Relaxed structures: P-6m2 WN(10-10) on P-4m2 CdZnTe2(001) [zincblende (100)]

5 cells of WN(10-10) on 2 of CdZnTe2(001), with [1-21-6] along [110]; the film is strained by −1.5% and −3.0% in the plane and +2.4% along its normal. The learned potential PET-MAD placed the film on the substrate, for up to three pairs of terminations. DFT then relaxed up to 6 Å on each side of the interface, with the rest of the substrate held and the rest of the film rigid, and the same atoms of each slab alone.

The interface (8 Cd, 25 N, 16 Te, 25 W and 8 Zn atoms), relaxed in r2SCAN+rVV10:
82
Lattice="4.4305 4.4305 0 -4.4305 4.4305 0 0 0 50.4" pbc="T T F"
Zn 2.218 2.222 7.001
Te -2.206 4.206 7.002
Te 2.222 4.668 7.006
Cd -4.42 4.427 8.784
Cd 0.008 4.429 8.787
Te 0.008 2.212 10.528
Te -0.007 6.645 10.529
Zn -2.215 2.215 11.978
Zn 2.215 2.215 11.978
Te -2.215 4.431 13.441
Te 2.215 4.431 13.441
Cd 0 0 15.169
Cd 0 4.431 15.169
Te 0 2.215 16.896
Te 0 6.646 16.896
Zn -2.215 2.215 18.359
Zn 2.215 2.215 18.359
Te -2.215 4.431 19.822
Te 2.215 4.431 19.822
Cd 0 0 21.549
Cd 0 4.431 21.549
Te 0 2.215 23.277
Te 0 6.646 23.277
Zn -2.215 2.215 24.74
Zn 2.215 2.215 24.74
Te -2.227 4.426 26.182
Te 2.236 4.428 26.186
Cd 0.002 4.4 27.888
Cd 0.008 8.833 27.951
Te -0.169 6.585 29.643
Te 0.183 2.22 29.651
Zn 2.223 6.576 30.45
N 2.247 6.483 32.638
N 0.471 1.155 32.749
N 1.372 3.822 32.725
N -1.296 4.711 32.721
N -0.399 7.374 32.757
W -0.397 2.941 33.453
W -3.068 3.832 33.476
W 3.141 4.7 33.475
W 0.469 5.59 33.46
W -2.18 6.481 33.468
N -0.862 1.611 35.129
N 0.034 4.264 35.137
N -2.616 5.163 35.15
N 0.933 6.923 35.133
N 2.686 3.368 35.15
W -1.735 3.382 35.948
W 1.805 5.149 35.947
W 0.035 8.696 35.946
W 0.911 2.491 35.953
W -0.84 6.039 35.954
N 0.477 1.163 37.608
N 1.364 3.821 37.608
N -1.295 4.707 37.608
N 2.25 6.479 37.608
N -0.409 7.365 37.608
W -0.409 2.936 38.466
W -3.067 3.822 38.466
W 3.136 4.708 38.466
W 0.477 5.594 38.466
W -2.181 6.48 38.466
N -0.851 1.609 40.121
N 2.693 3.382 40.121
N 0.035 4.268 40.121
N -2.624 5.154 40.121
N 0.921 6.926 40.121
W 0.919 2.495 40.992
W -1.739 3.381 40.992
W 1.805 5.153 40.992
W -0.853 6.039 40.992
W 0.033 8.698 40.992
N 0.477 1.163 42.662
N 1.363 3.821 42.662
N -1.295 4.707 42.662
N 2.249 6.479 42.662
N -0.409 7.365 42.662
W -0.408 2.934 43.412
W -3.067 3.821 43.412
W 3.136 4.707 43.412
W 0.478 5.593 43.412
W -2.181 6.479 43.412

The strained slab of P-6m2 WN(10-10) alone (25 N and 25 W atoms), relaxed in r2SCAN+rVV10:
50
Lattice="4.4305 4.4305 0 -4.4305 4.4305 0 0 0 24" pbc="T T F"
N 0.476 1.154 6.642
N 1.362 3.813 6.642
N -1.296 4.699 6.642
N 2.248 6.471 6.642
N -0.41 7.357 6.642
W -0.411 2.926 7.381
W -3.069 3.812 7.381
W 3.134 4.699 7.381
W 0.476 5.585 7.381
W -2.183 6.471 7.381
N -0.854 1.598 9.055
N 2.69 3.371 9.055
N 0.032 4.256 9.055
N -2.626 5.143 9.055
N 0.918 6.915 9.055
W 0.918 2.484 9.867
W -1.74 3.37 9.867
W 1.804 5.142 9.867
W -0.854 6.029 9.866
W 0.032 8.687 9.867
N 0.475 1.153 11.525
N 1.361 3.811 11.525
N -1.297 4.697 11.525
N 2.247 6.469 11.525
N -0.411 7.356 11.525
W -0.411 2.926 12.383
W -3.069 3.812 12.383
W 3.133 4.698 12.383
W 0.475 5.585 12.383
W -2.183 6.471 12.383
N -0.854 1.6 14.038
N 2.691 3.372 14.038
N 0.032 4.258 14.038
N -2.626 5.144 14.038
N 0.919 6.917 14.038
W 0.917 2.485 14.909
W -1.741 3.371 14.909
W 1.803 5.144 14.909
W -0.855 6.03 14.909
W 0.031 8.688 14.909
N 0.474 1.153 16.578
N 1.361 3.811 16.578
N -1.298 4.697 16.578
N 2.247 6.47 16.578
N -0.412 7.356 16.578
W -0.411 2.925 17.329
W -3.069 3.811 17.329
W 3.134 4.697 17.329
W 0.475 5.583 17.329
W -2.183 6.469 17.329
